Relaxed structures from a DFT study of these cases:
- the added Cu atom (originally bonded to 3 Cu) carrying 2 Cl and 1 N2H4 on Cu(111) with an adatom
- the added Cu atom (originally bonded to 3 Cu) carrying 2 Cl on Cu(111) with an adatom
- the reaction CuCl2(N2H4)* → CuCl2(N2H4)(g) at the added Cu atom (originally bonded to 3 Cu) on Cu(111) with an adatom
- the etch reaction Cu(s) + 2 HCl(g) + N2H4(g) → CuCl2(N2H4)(g) + H2(g) of bulk Cu (Fm-3m)
- the reaction Cu* + 2 HCl(g) + N2H4(g) → CuCl2(N2H4)(g) + H2(g) at the added Cu atom (originally bonded to 3 Cu) on Cu(111) with an adatom
- the reaction CuCl2* + N2H4(g) → CuCl2(N2H4)* at the added Cu atom (originally bonded to 3 Cu) on Cu(111) with an adatom

They can include metastable forms and reference structures, such as a clean host or a free molecule. Learned potentials proposed many of the starting structures, and made any amorphous part.

A slab (2 Cl and 76 Cu atoms), relaxed in r2SCAN+rVV10 with the first 25 atoms held:
78
Lattice="12.5875 0 0 6.2938 10.9011 0 0 0 25" pbc="T T F"
Cu 1.259 0.727 6
Cu 3.776 0.727 6
Cu 6.294 0.727 6
Cu 8.811 0.727 6
Cu 11.329 0.727 6
Cu 2.518 2.907 6
Cu 5.035 2.907 6
Cu 7.553 2.907 6
Cu 10.07 2.907 6
Cu 12.588 2.907 6
Cu 3.776 5.087 6
Cu 6.294 5.087 6
Cu 8.811 5.087 6
Cu 11.329 5.087 6
Cu 13.846 5.087 6
Cu 5.035 7.267 6
Cu 7.553 7.267 6
Cu 10.07 7.267 6
Cu 12.588 7.267 6
Cu 15.105 7.267 6
Cu 6.294 9.448 6
Cu 8.811 9.448 6
Cu 11.329 9.448 6
Cu 13.846 9.448 6
Cu 16.364 9.448 6
Cu 5.032 1.449 8.025
Cu 2.515 1.452 8.023
Cu 12.586 1.453 8.027
Cu 3.771 3.634 8.025
Cu 6.28 3.626 8.011
Cu 8.821 3.627 8.038
Cu 11.325 3.635 8.042
Cu 13.846 3.633 8.025
Cu 7.55 5.826 8.037
Cu 12.587 5.816 8.028
Cu 15.109 5.814 8.027
Cu 8.811 7.991 8.041
Cu 11.33 7.993 8.028
Cu 13.847 7.994 8.03
Cu 16.364 7.993 8.029
Cu 7.551 10.174 8.028
Cu 10.07 10.175 8.025
Cu 12.589 10.178 8.027
Cu 15.104 10.175 8.029
Cu 17.623 10.175 8.027
Cu 7.568 1.466 8.066
Cu 10.063 1.461 8.058
Cu 5.054 5.821 8.067
Cu 10.063 5.808 8.053
Cu 6.297 7.984 8.059
Cu 7.499 4.33 9.975
Cu 0 0.001 10.061
Cu 2.52 0.005 10.06
Cu 1.264 2.18 10.06
Cu 3.767 2.175 10.057
Cu 6.267 2.165 10.059
Cu 11.36 2.168 10.057
Cu 5.008 4.344 10.06
Cu 10.091 4.374 10.088
Cu 12.607 4.367 10.054
Cu 15.102 4.36 10.06
Cu 11.343 6.549 10.072
Cu 13.848 6.542 10.06
Cu 16.351 6.544 10.066
Cu 8.834 6.554 10.08
Cu 10.085 8.735 10.055
Cu 12.59 8.722 10.06
Cu 15.101 8.719 10.063
Cu 17.608 8.73 10.058
Cu 7.558 8.754 10.059
Cu 11.327 10.899 10.06
Cu 13.843 10.889 10.066
Cu 16.364 10.884 10.059
Cu 8.804 2.171 10.161
Cu 6.283 6.539 10.165
Cu 8.551 4.961 12.074
Cl 9.488 3.046 12.379
Cl 7.335 6.709 12.39

A slab (2 Cl and 76 Cu atoms), relaxed in r2SCAN+rVV10 with the first 25 atoms held:
78
Lattice="12.5875 0 0 6.2938 10.9011 0 0 0 25" pbc="T T F"
Cu 1.259 0.727 6
Cu 3.776 0.727 6
Cu 6.294 0.727 6
Cu 8.811 0.727 6
Cu 11.329 0.727 6
Cu 2.518 2.907 6
Cu 5.035 2.907 6
Cu 7.553 2.907 6
Cu 10.07 2.907 6
Cu 12.588 2.907 6
Cu 3.776 5.087 6
Cu 6.294 5.087 6
Cu 8.811 5.087 6
Cu 11.329 5.087 6
Cu 13.846 5.087 6
Cu 5.035 7.267 6
Cu 7.553 7.267 6
Cu 10.07 7.267 6
Cu 12.588 7.267 6
Cu 15.105 7.267 6
Cu 6.294 9.448 6
Cu 8.811 9.448 6
Cu 11.329 9.448 6
Cu 13.846 9.448 6
Cu 16.364 9.448 6
Cu 5.032 1.449 8.025
Cu 2.514 1.452 8.023
Cu 12.586 1.453 8.028
Cu 3.771 3.634 8.025
Cu 6.28 3.626 8.011
Cu 8.821 3.626 8.037
Cu 11.326 3.635 8.04
Cu 13.846 3.633 8.025
Cu 7.551 5.826 8.038
Cu 12.587 5.816 8.028
Cu 15.109 5.814 8.027
Cu 8.81 7.99 8.042
Cu 11.33 7.993 8.028
Cu 13.847 7.995 8.03
Cu 16.364 7.994 8.029
Cu 7.551 10.173 8.027
Cu 10.069 10.175 8.025
Cu 12.589 10.178 8.028
Cu 15.104 10.175 8.029
Cu 17.623 10.175 8.027
Cu 7.569 1.467 8.067
Cu 10.062 1.462 8.06
Cu 5.054 5.821 8.066
Cu 10.062 5.811 8.052
Cu 6.297 7.984 8.059
Cu 7.499 4.328 9.973
Cu 0.001 0 10.061
Cu 2.52 0.005 10.06
Cu 1.264 2.18 10.06
Cu 3.766 2.175 10.058
Cu 6.266 2.165 10.059
Cu 11.36 2.17 10.058
Cu 5.008 4.344 10.059
Cu 10.093 4.375 10.078
Cu 12.606 4.366 10.055
Cu 15.102 4.36 10.06
Cu 11.343 6.549 10.072
Cu 13.848 6.542 10.06
Cu 16.352 6.544 10.066
Cu 8.834 6.551 10.087
Cu 10.085 8.734 10.055
Cu 12.59 8.722 10.06
Cu 15.101 8.719 10.063
Cu 17.608 8.73 10.059
Cu 7.558 8.754 10.058
Cu 11.327 10.899 10.06
Cu 13.842 10.889 10.066
Cu 16.365 10.884 10.059
Cu 8.805 2.173 10.168
Cu 6.283 6.539 10.164
Cu 8.566 4.919 12.073
Cl 9.458 2.987 12.395
Cl 7.373 6.687 12.381

A slab (2 Cl and 76 Cu atoms), relaxed in r2SCAN+rVV10 with the first 25 atoms held:
78
Lattice="12.5875 0 0 6.2938 10.9011 0 0 0 25" pbc="T T F"
Cu 1.259 0.727 6
Cu 3.776 0.727 6
Cu 6.294 0.727 6
Cu 8.811 0.727 6
Cu 11.329 0.727 6
Cu 2.518 2.907 6
Cu 5.035 2.907 6
Cu 7.553 2.907 6
Cu 10.07 2.907 6
Cu 12.588 2.907 6
Cu 3.776 5.087 6
Cu 6.294 5.087 6
Cu 8.811 5.087 6
Cu 11.329 5.087 6
Cu 13.846 5.087 6
Cu 5.035 7.267 6
Cu 7.553 7.267 6
Cu 10.07 7.267 6
Cu 12.588 7.267 6
Cu 15.105 7.267 6
Cu 6.294 9.448 6
Cu 8.811 9.448 6
Cu 11.329 9.448 6
Cu 13.846 9.448 6
Cu 16.364 9.448 6
Cu 5.032 1.449 8.024
Cu 2.515 1.452 8.023
Cu 12.586 1.453 8.027
Cu 3.771 3.634 8.025
Cu 6.281 3.626 8.011
Cu 8.821 3.627 8.039
Cu 11.324 3.635 8.043
Cu 13.846 3.633 8.024
Cu 7.55 5.826 8.037
Cu 12.588 5.816 8.028
Cu 15.109 5.813 8.027
Cu 8.811 7.991 8.04
Cu 11.33 7.993 8.028
Cu 13.847 7.995 8.03
Cu 16.364 7.993 8.029
Cu 7.551 10.173 8.028
Cu 10.07 10.175 8.025
Cu 12.589 10.178 8.027
Cu 15.104 10.174 8.029
Cu 17.623 10.175 8.026
Cu 7.568 1.466 8.065
Cu 10.063 1.461 8.058
Cu 5.054 5.822 8.066
Cu 10.064 5.807 8.053
Cu 6.297 7.983 8.059
Cu 7.499 4.332 9.976
Cu 0.001 0 10.06
Cu 2.52 0.005 10.06
Cu 1.265 2.18 10.059
Cu 3.767 2.175 10.058
Cu 6.267 2.166 10.059
Cu 11.36 2.168 10.057
Cu 5.008 4.344 10.059
Cu 10.089 4.374 10.092
Cu 12.607 4.367 10.055
Cu 15.102 4.36 10.06
Cu 11.343 6.549 10.072
Cu 13.848 6.542 10.06
Cu 16.352 6.543 10.065
Cu 8.835 6.553 10.078
Cu 10.084 8.734 10.055
Cu 12.59 8.722 10.06
Cu 15.101 8.719 10.063
Cu 17.608 8.731 10.057
Cu 7.559 8.753 10.059
Cu 11.327 10.899 10.06
Cu 13.842 10.889 10.066
Cu 16.365 10.884 10.059
Cu 8.804 2.169 10.159
Cu 6.284 6.54 10.165
Cu 8.53 4.971 12.083
Cl 9.475 3.06 12.381
Cl 7.313 6.716 12.396

A slab (2 Cl and 76 Cu atoms), relaxed in r2SCAN+rVV10 with the first 25 atoms held:
78
Lattice="12.5875 0 0 6.2938 10.9011 0 0 0 25" pbc="T T F"
Cu 1.259 0.727 6
Cu 3.776 0.727 6
Cu 6.294 0.727 6
Cu 8.811 0.727 6
Cu 11.329 0.727 6
Cu 2.518 2.907 6
Cu 5.035 2.907 6
Cu 7.553 2.907 6
Cu 10.07 2.907 6
Cu 12.588 2.907 6
Cu 3.776 5.087 6
Cu 6.294 5.087 6
Cu 8.811 5.087 6
Cu 11.329 5.087 6
Cu 13.846 5.087 6
Cu 5.035 7.267 6
Cu 7.553 7.267 6
Cu 10.07 7.267 6
Cu 12.588 7.267 6
Cu 15.105 7.267 6
Cu 6.294 9.448 6
Cu 8.811 9.448 6
Cu 11.329 9.448 6
Cu 13.846 9.448 6
Cu 16.364 9.448 6
Cu 2.518 1.45 8.028
Cu 7.552 1.45 8.027
Cu 5.035 1.45 8.025
Cu 3.779 3.631 8.026
Cu 6.291 3.631 8.026
Cu 8.806 3.632 8.024
Cu 11.329 3.621 8.046
Cu 13.851 3.632 8.024
Cu 5.035 5.813 8.027
Cu 7.554 5.812 8.029
Cu 15.104 5.812 8.029
Cu 6.294 7.994 8.027
Cu 8.811 7.994 8.033
Cu 13.846 7.995 8.032
Cu 16.364 7.995 8.028
Cu 7.552 10.178 8.028
Cu 10.072 10.171 8.027
Cu 12.585 10.171 8.027
Cu 15.106 10.178 8.028
Cu 17.623 10.178 8.031
Cu 10.084 1.466 8.068
Cu 12.574 1.466 8.068
Cu 10.083 5.825 8.052
Cu 12.573 5.826 8.052
Cu 11.329 7.977 8.068
Cu 10.027 4.356 10.022
Cu 12.632 4.358 10.022
Cu 1.293 2.179 10.06
Cu 3.785 2.177 10.062
Cu 6.285 2.177 10.061
Cu 8.778 2.178 10.06
Cu 2.538 4.361 10.058
Cu 5.035 4.36 10.059
Cu 7.533 4.361 10.058
Cu 3.784 6.542 10.062
Cu 6.286 6.542 10.062
Cu 8.782 6.548 10.058
Cu 13.876 6.548 10.058
Cu 5.035 8.719 10.061
Cu 7.546 8.725 10.063
Cu 10.058 8.734 10.059
Cu 12.6 8.733 10.059
Cu 15.112 8.725 10.062
Cu 6.3 10.886 10.058
Cu 8.815 10.9 10.061
Cu 11.328 10.9 10.057
Cu 13.842 10.899 10.061
Cu 16.357 10.886 10.058
Cu 11.33 2.19 10.197
Cu 11.33 6.527 10.196
Cu 11.33 4.406 12.135
Cl 11.369 2.302 12.536
Cl 11.283 6.507 12.544

A slab (2 Cl, 76 Cu, 4 H and 2 N atoms), relaxed in r2SCAN+rVV10 with the first 25 atoms held:
84
Lattice="12.5875 0 0 6.2938 10.9011 0 0 0 25" pbc="T T F"
Cu 1.259 0.727 6
Cu 3.776 0.727 6
Cu 6.294 0.727 6
Cu 8.811 0.727 6
Cu 11.329 0.727 6
Cu 2.518 2.907 6
Cu 5.035 2.907 6
Cu 7.553 2.907 6
Cu 10.07 2.907 6
Cu 12.588 2.907 6
Cu 3.776 5.087 6
Cu 6.294 5.087 6
Cu 8.811 5.087 6
Cu 11.329 5.087 6
Cu 13.846 5.087 6
Cu 5.035 7.267 6
Cu 7.553 7.267 6
Cu 10.07 7.267 6
Cu 12.588 7.267 6
Cu 15.105 7.267 6
Cu 6.294 9.448 6
Cu 8.811 9.448 6
Cu 11.329 9.448 6
Cu 13.846 9.448 6
Cu 16.364 9.448 6
Cu 2.519 1.45 8.025
Cu 5.035 1.449 8.028
Cu 12.59 1.449 8.024
Cu 3.774 3.631 8.024
Cu 6.287 3.631 8.025
Cu 8.805 3.621 8.033
Cu 11.34 3.627 8.002
Cu 13.856 3.631 8.013
Cu 5.042 5.816 8.046
Cu 7.555 5.819 8.042
Cu 15.106 5.811 8.022
Cu 6.295 7.988 8.046
Cu 13.847 7.995 8.026
Cu 16.362 7.994 8.028
Cu 7.554 10.172 8.028
Cu 10.071 10.174 8.019
Cu 12.587 10.178 8.025
Cu 15.105 10.177 8.031
Cu 17.621 10.178 8.027
Cu 7.565 1.466 8.071
Cu 10.053 1.469 8.074
Cu 10.067 5.839 8.074
Cu 12.566 5.824 8.06
Cu 8.807 7.983 8.051
Cu 11.332 7.976 8.062
Cu 7.514 4.337 10.018
Cu 10.117 4.329 9.971
Cu 12.623 4.335 10.027
Cu 13.869 6.542 10.05
Cu 10.073 8.751 10.035
Cu 0.002 0 10.063
Cu 2.519 0.001 10.063
Cu 1.271 2.174 10.062
Cu 3.768 2.176 10.063
Cu 6.258 2.17 10.061
Cu 11.366 2.173 10.058
Cu 2.52 4.358 10.058
Cu 5.013 4.354 10.058
Cu 6.261 6.544 10.105
Cu 8.792 6.529 10.129
Cu 16.356 6.542 10.068
Cu 7.544 8.749 10.057
Cu 12.604 8.736 10.055
Cu 15.106 8.719 10.065
Cu 17.611 8.73 10.061
Cu 11.328 10.9 10.064
Cu 13.844 10.887 10.062
Cu 16.369 10.889 10.064
Cu 8.813 2.185 10.224
Cu 11.349 6.544 10.222
Cu 8.892 4.616 12.058
H 11.5 4.521 12.445
N 11.191 6.49 12.352
Cl 7.895 6.634 12.369
Cl 8.628 2.461 12.535
H 10.412 7.107 12.58
N 10.836 5.183 12.849
H 12.034 6.845 12.798
H 10.921 5.145 13.863

A slab (2 Cl, 76 Cu, 4 H and 2 N atoms), relaxed in r2SCAN+rVV10 with the first 25 atoms held:
84
Lattice="12.5875 0 0 6.2938 10.9011 0 0 0 25" pbc="T T F"
Cu 1.259 0.727 6
Cu 3.776 0.727 6
Cu 6.294 0.727 6
Cu 8.811 0.727 6
Cu 11.329 0.727 6
Cu 2.518 2.907 6
Cu 5.035 2.907 6
Cu 7.553 2.907 6
Cu 10.07 2.907 6
Cu 12.588 2.907 6
Cu 3.776 5.087 6
Cu 6.294 5.087 6
Cu 8.811 5.087 6
Cu 11.329 5.087 6
Cu 13.846 5.087 6
Cu 5.035 7.267 6
Cu 7.553 7.267 6
Cu 10.07 7.267 6
Cu 12.588 7.267 6
Cu 15.105 7.267 6
Cu 6.294 9.448 6
Cu 8.811 9.448 6
Cu 11.329 9.448 6
Cu 13.846 9.448 6
Cu 16.364 9.448 6
Cu 2.519 1.45 8.025
Cu 5.035 1.45 8.028
Cu 12.59 1.449 8.025
Cu 3.774 3.631 8.023
Cu 6.287 3.631 8.026
Cu 8.805 3.621 8.033
Cu 11.34 3.627 8.002
Cu 13.856 3.631 8.013
Cu 5.042 5.816 8.046
Cu 7.555 5.819 8.042
Cu 15.106 5.812 8.022
Cu 6.295 7.988 8.046
Cu 13.847 7.995 8.026
Cu 16.362 7.994 8.028
Cu 7.554 10.172 8.028
Cu 10.071 10.174 8.019
Cu 12.587 10.177 8.025
Cu 15.105 10.177 8.031
Cu 17.621 10.178 8.027
Cu 7.565 1.465 8.071
Cu 10.053 1.469 8.074
Cu 10.067 5.839 8.074
Cu 12.566 5.824 8.06
Cu 8.807 7.983 8.05
Cu 11.332 7.976 8.062
Cu 7.515 4.337 10.019
Cu 10.117 4.329 9.971
Cu 12.624 4.335 10.027
Cu 10.073 8.751 10.035
Cu 0.002 0.001 10.063
Cu 2.519 0.001 10.063
Cu 1.27 2.174 10.062
Cu 3.768 2.176 10.063
Cu 6.258 2.17 10.062
Cu 11.366 2.173 10.058
Cu 2.52 4.359 10.058
Cu 5.013 4.354 10.058
Cu 6.261 6.544 10.105
Cu 8.792 6.53 10.128
Cu 13.869 6.542 10.05
Cu 16.356 6.542 10.068
Cu 7.544 8.749 10.056
Cu 12.603 8.736 10.056
Cu 15.106 8.719 10.065
Cu 17.611 8.73 10.061
Cu 11.327 10.9 10.064
Cu 13.843 10.887 10.061
Cu 16.37 10.889 10.064
Cu 8.814 2.185 10.222
Cu 11.348 6.544 10.223
Cu 8.893 4.605 12.06
H 11.503 4.516 12.443
N 11.189 6.485 12.352
Cl 7.894 6.621 12.368
Cl 8.635 2.449 12.536
H 10.409 7.1 12.581
N 10.837 5.176 12.847
H 12.031 6.841 12.799
H 10.922 5.138 13.862

A slab (2 Cl, 76 Cu, 4 H and 2 N atoms), relaxed in r2SCAN+rVV10 with the first 25 atoms held:
84
Lattice="12.5875 0 0 6.2938 10.9011 0 0 0 25" pbc="T T F"
Cu 1.259 0.727 6
Cu 3.776 0.727 6
Cu 6.294 0.727 6
Cu 8.811 0.727 6
Cu 11.329 0.727 6
Cu 2.518 2.907 6
Cu 5.035 2.907 6
Cu 7.553 2.907 6
Cu 10.07 2.907 6
Cu 12.588 2.907 6
Cu 3.776 5.087 6
Cu 6.294 5.087 6
Cu 8.811 5.087 6
Cu 11.329 5.087 6
Cu 13.846 5.087 6
Cu 5.035 7.267 6
Cu 7.553 7.267 6
Cu 10.07 7.267 6
Cu 12.588 7.267 6
Cu 15.105 7.267 6
Cu 6.294 9.448 6
Cu 8.811 9.448 6
Cu 11.329 9.448 6
Cu 13.846 9.448 6
Cu 16.364 9.448 6
Cu 2.52 1.451 8.025
Cu 7.539 1.454 8.034
Cu 3.779 3.633 8.031
Cu 8.811 3.646 8.003
Cu 13.847 3.634 8.026
Cu 5.038 5.811 8.027
Cu 7.55 5.818 8.024
Cu 10.072 5.823 8.013
Cu 12.586 5.816 8.022
Cu 15.104 5.813 8.028
Cu 6.292 7.996 8.029
Cu 8.809 7.996 8.025
Cu 11.326 7.994 8.023
Cu 13.852 8 8.046
Cu 16.359 7.998 8.046
Cu 7.554 10.175 8.018
Cu 10.067 10.176 8.027
Cu 12.582 10.171 8.027
Cu 15.11 10.174 8.043
Cu 17.611 10.176 8.05
Cu 10.09 1.439 8.074
Cu 5.052 1.458 8.07
Cu 12.574 1.465 8.061
Cu 6.299 3.611 8.074
Cu 11.327 3.61 8.06
Cu 8.808 2.236 9.973
Cu 10.066 4.403 10.028
Cu 12.6 4.38 10.05
Cu 6.323 10.889 10.034
Cu 13.807 10.88 10.02
Cu 2.516 -0.001 10.063
Cu 1.281 2.186 10.055
Cu 3.763 2.184 10.061
Cu 5.027 4.371 10.064
Cu 7.565 4.395 10.058
Cu 15.104 4.362 10.065
Cu 3.778 6.526 10.061
Cu 6.295 6.541 10.063
Cu 11.328 6.543 10.058
Cu 13.844 6.533 10.068
Cu 8.812 6.553 10.062
Cu 5.056 8.699 10.057
Cu 7.556 8.721 10.063
Cu 10.062 8.716 10.063
Cu 12.571 8.705 10.058
Cu 15.091 8.691 10.105
Cu 11.302 10.875 10.061
Cu 16.348 10.89 10.125
Cu 6.298 2.18 10.219
Cu 11.343 2.195 10.222
Cu 8.46 1.022 12.059
N 11.225 2.082 12.352
Cl 16.002 10.048 12.367
Cl 6.451 1.847 12.528
H 9.67 3.327 12.453
H 11.377 1.099 12.577
H 11.952 2.639 12.796
N 9.915 2.42 12.854
H 9.927 2.509 13.868

A molecule (2 Cl, 1 Cu, 4 H and 2 N atoms, net moment 1 μB), relaxed in r2SCAN+rVV10:
9
pbc="F F F"
Cu -0.1 -1.499 0.17
Cl -1.886 -1.471 -0.962
Cl 1.639 -2.165 1.144
N 0.055 0.441 0.514
N 0.011 1.301 -0.636
H -0.71 0.72 1.123
H 0.922 0.614 1.017
H 0.844 1.096 -1.181
H -0.775 0.963 -1.189
